Relaxed crystal structures

NbAs2 (C2/m), relaxed in PBE:
{"group": "C2/m", "cell": {"a": 9.433, "b": 3.412, "c": 7.867, "beta": 119.41}, "sites": [["Nb", "4i", 0.1568, 0, 0.1958], ["As", "4i", 0.1415, 0, 0.5285], ["As", "4i", 0.4053, 0, 0.1069]]}

Nb3CAs2 (P63/mmc), relaxed in PBE:
{"group": "P6_3/mmc", "cell": {"a": 3.375, "c": 18.85}, "sites": [["C", "2a", 0, 0, 0], ["Nb", "4f", "1/3", "2/3", 0.059], ["Nb", "2c", "1/3", "2/3", 0.25], ["As", "4f", "2/3", "1/3", 0.1582]]}

NbCoAs (Pnma), relaxed in PBE:
{"group": "Pnma", "cell": {"a": 6.3, "b": 3.752, "c": 7.152}, "sites": [["Nb", "4c", 0.0241, 0.25, 0.6718], ["Co", "4c", 0.1504, 0.25, 0.0634], ["As", "4c", 0.2787, 0.25, 0.3784]]}

NbOsAs (Pnma), relaxed in PBE:
{"group": "Pnma", "cell": {"a": 6.483, "b": 3.961, "c": 7.37}, "sites": [["Nb", "4c", 0.023, 0.25, 0.6775], ["Os", "4c", 0.1434, 0.25, 0.0611], ["As", "4c", 0.2617, 0.25, 0.378]]}

NbRuAs (Pnma), relaxed in PBE:
{"group": "Pnma", "cell": {"a": 6.476, "b": 3.896, "c": 7.389}, "sites": [["Nb", "4c", 0.0251, 0.25, 0.6772], ["Ru", "4c", 0.1438, 0.25, 0.0609], ["As", "4c", 0.2633, 0.25, 0.3767]]}

NbAs (I41md), relaxed in PBE:
{"group": "I4_1md", "cell": {"a": 3.474, "c": 11.748}, "sites": [["Nb", "4a", 0, 0, 0], ["As", "4a", 0, 0, 0.4182]]}

Ta4Nb2As3 (Amm2), relaxed in PBE:
{"group": "Amm2", "cell": {"a": 3.433, "b": 3.379, "c": 27.994}, "sites": [["Ta", "2a", 0, 0, 0], ["As", "2b", 0.5, 0, 0.5374], ["Nb", "2a", 0, 0, 0.6075], ["As", "2b", 0.5, 0, 0.144], ["Nb", "2b", 0.5, 0, 0.7151], ["As", "2a", 0, 0, 0.2535], ["Ta", "2b", 0.5, 0, 0.3246], ["Ta", "2a", 0, 0, 0.8825], ["Ta", "2b", 0.5, 0, 0.4377]]}

TaNbAs (P-3m1), relaxed in PBE:
{"group": "P-3m1", "cell": {"a": 3.193, "c": 12.222}, "sites": [["Ta", "2d", "1/3", "2/3", 0.0949], ["As", "2d", "2/3", "1/3", 0.2507], ["Nb", "2d", "1/3", "2/3", 0.4047]]}

Nb2As (P63/mmc), relaxed in PBE:
{"group": "P6_3/mmc", "cell": {"a": 3.206, "c": 12.19}, "sites": [["Nb", "4f", "1/3", "2/3", 0.5958], ["As", "2c", "1/3", "2/3", 0.25]]}
